Relaxed point defects in CsRbIn2Te4 (P4/nbm)

Each is one defect in a periodic cell, named by the atoms that it adds and removes. Nearby atoms may have rearranged, and its site needn't be the most stable one. Unless it was free, the lattice is the bulk crystal's, which may come from another functional.

One Rb vacancy (Cs12In24Rb11Te48, charge -1), relaxed in r2SCAN+rVV10:
95
Lattice="8.9722 8.9722 7.44 -8.9722 8.9722 7.44 0 -17.9444 7.44" pbc="T T T"
Cs 0.015 -0.001 0.377
Rb 0.002 -8.973 3.721
In -0.001 -4.501 3.718
In 0.007 4.484 3.717
Te -1.558 -3.046 5.537
Te 3.04 -1.564 5.527
Te -3.029 1.551 5.548
Te 1.559 3.018 5.533
Te 1.504 -6.022 5.57
Te -1.501 6.014 5.559
Cs 0.004 -0.018 7.062
Cs -0.01 -8.979 7.438
In -0.047 -4.516 7.418
In 4.509 -0.052 7.408
In -4.504 0.03 7.417
Cs -4.483 4.498 7.439
In 0.045 4.495 7.406
Cs 4.494 4.477 7.434
In -0.038 -13.439 7.452
In 4.482 8.93 7.466
Te -1.55 -14.908 9.331
Te 1.509 -11.934 9.308
Te -2.991 -10.483 9.321
Te 2.988 -7.468 9.322
Te -1.521 -6.017 9.339
Te 1.483 -2.986 9.272
Te -2.979 -1.494 9.279
Te 6.005 -1.531 9.33
Te -6.002 1.513 9.329
Te 2.983 1.475 9.263
Te 7.468 2.949 9.31
Te -1.482 2.96 9.259
Te -7.419 5.937 9.347
Te 1.515 6.003 9.321
Te 5.946 7.41 9.344
Te -2.957 7.463 9.313
Te -5.927 10.528 9.338
Te 2.974 10.483 9.313
In 0.005 -4.484 11.147
In -4.482 -0.011 11.146
Rb 0.001 -0.014 11.064
In 4.477 -0.003 11.14
In -0.001 4.464 11.129
In -4.491 -8.968 11.172
Rb 0.005 -8.983 11.158
In 4.499 -8.963 11.183
Rb -4.489 -4.482 11.162
Rb 4.483 -4.492 11.157
Rb -4.464 4.456 11.152
Rb 4.46 4.454 11.151
In -4.474 8.973 11.16
Rb 0.012 8.971 11.158
In 4.493 8.97 11.161
In 0 13.471 11.185
Te 2.977 -10.493 12.995
Te -5.986 -10.449 13.047
Te 6.003 -7.48 13.05
Te -2.959 -7.44 12.98
Te -7.483 -5.997 13.038
Te 1.505 -5.994 12.999
Te -1.503 -2.97 12.99
Te 7.453 -2.968 12.975
Te -5.992 -1.515 13
Te 2.972 -1.512 12.99
Te -2.969 1.497 12.993
Te 5.983 1.504 12.992
Te 1.497 2.955 12.99
Te -1.492 5.98 12.988
Te 2.967 7.454 12.999
Te -2.955 10.481 13.009
Te 1.516 11.932 12.994
Te -1.482 14.974 13.054
Cs 0.007 -8.968 14.874
In -4.453 -8.924 14.899
Cs -4.473 -4.474 14.871
In 0.003 -4.473 14.878
Cs 4.475 -4.477 14.875
In -4.477 -0.005 14.878
Cs 0.005 -0.007 14.88
In 4.481 -0.004 14.875
Cs -4.482 4.478 14.88
In -0.001 4.468 14.874
Cs 4.48 4.474 14.877
Cs -0.002 8.96 14.88
In 0.044 13.438 14.906
Te -1.495 -5.981 16.763
Te 1.502 -2.966 16.768
Te -2.966 -1.499 16.769
Te 2.972 1.505 16.759
Te -1.504 2.96 16.763
Te 1.504 5.986 16.756
Rb -4.461 -4.463 18.608
Rb 4.464 -4.463 18.603
In 0.007 4.471 18.606
Rb 0.009 0.006 18.693

One Cs vacancy (Cs11In24Rb12Te48, charge -1), relaxed in r2SCAN+rVV10:
95
Lattice="8.9722 8.9722 7.44 -8.9722 8.9722 7.44 0 -17.9444 7.44" pbc="T T T"
Rb -0.004 0 3.318
In 0.039 -4.483 3.698
Te -1.501 -2.983 5.527
Te 2.98 -1.497 5.529
Te -2.981 1.495 5.529
Te 1.492 2.976 5.527
Te 1.514 -6.007 5.571
Te -1.515 5.998 5.56
Cs -0.004 -0.007 7.343
In 0.003 -13.468 7.438
Cs 0.001 -8.979 7.442
Cs -4.484 -4.485 7.439
In -0.007 -4.48 7.422
Cs 4.486 -4.484 7.442
In -4.476 0.003 7.426
In 4.479 -0.007 7.426
Cs -4.475 4.473 7.428
In -0.001 4.476 7.422
Cs 4.471 4.475 7.428
In -4.504 8.971 7.44
Cs -0.003 8.968 7.441
In 4.501 8.968 7.441
Te -1.532 -14.959 9.274
Te 1.504 -11.945 9.325
Te -2.968 -10.484 9.313
Te 2.974 -7.456 9.311
Te -1.505 -5.99 9.312
Te 1.496 -2.975 9.316
Te -2.969 -1.503 9.319
Te 5.993 -1.506 9.315
Te -5.988 1.505 9.313
Te 2.963 1.498 9.309
Te -1.502 2.963 9.311
Te 7.47 2.974 9.322
Te -7.443 5.985 9.288
Te 1.5 5.986 9.314
Te 5.986 7.438 9.287
Te -2.98 7.466 9.327
Te -5.995 10.503 9.277
Te 2.966 10.47 9.318
In -0.042 -13.47 11.13
In 4.49 8.935 11.132
In -4.501 9.015 11.131
Rb 4.48 -13.45 11.161
In -4.492 -9.006 11.181
Rb 0.002 -8.977 11.165
In 4.492 -8.929 11.19
Rb -4.494 -4.498 11.17
In -0.002 -4.486 11.166
Rb 4.5 -4.49 11.168
In -4.481 0.005 11.162
Rb -0.003 -0.001 11.16
In 4.484 0.007 11.155
Rb 8.966 -0.003 11.159
Rb -4.493 4.498 11.152
In -0.002 4.479 11.158
Rb 4.497 4.494 11.152
Rb 0.001 8.974 11.155
In -0.041 13.464 11.192
Rb 4.482 13.451 11.157
Te -5.986 -10.501 13.031
Te 2.97 -10.472 12.995
Te -2.978 -7.465 12.997
Te 5.99 -7.442 13.042
Te -7.437 -5.987 13.038
Te 1.504 -5.991 13.01
Te -1.5 -2.96 13.003
Te 7.472 -2.969 12.991
Te -5.986 -1.504 13.005
Te 2.969 -1.488 13.002
Te -2.966 1.505 13.011
Te 5.993 1.508 13.005
Te 1.501 2.971 13.01
Te -1.505 5.99 13.003
Te 2.973 7.457 13.006
Te -2.977 10.482 13.008
Te 1.506 11.943 13.001
Te -1.532 14.962 13.038
Cs -4.478 -4.47 14.891
In -0.001 -4.476 14.894
Cs 4.472 -4.469 14.888
In -4.474 -0.005 14.896
In 4.485 0.006 14.895
In -0.006 4.481 14.895
Cs 0.002 8.977 14.877
In 0.002 13.473 14.878
Cs 0.002 0.002 14.977
Te -1.513 -5.997 16.755
Te 1.488 -2.98 16.795
Te -2.977 -1.49 16.798
Te 2.984 1.504 16.783
Te -1.5 2.985 16.789
Te 1.512 6.004 16.754
In 0.041 4.477 18.626
Rb 0 0.001 18.999
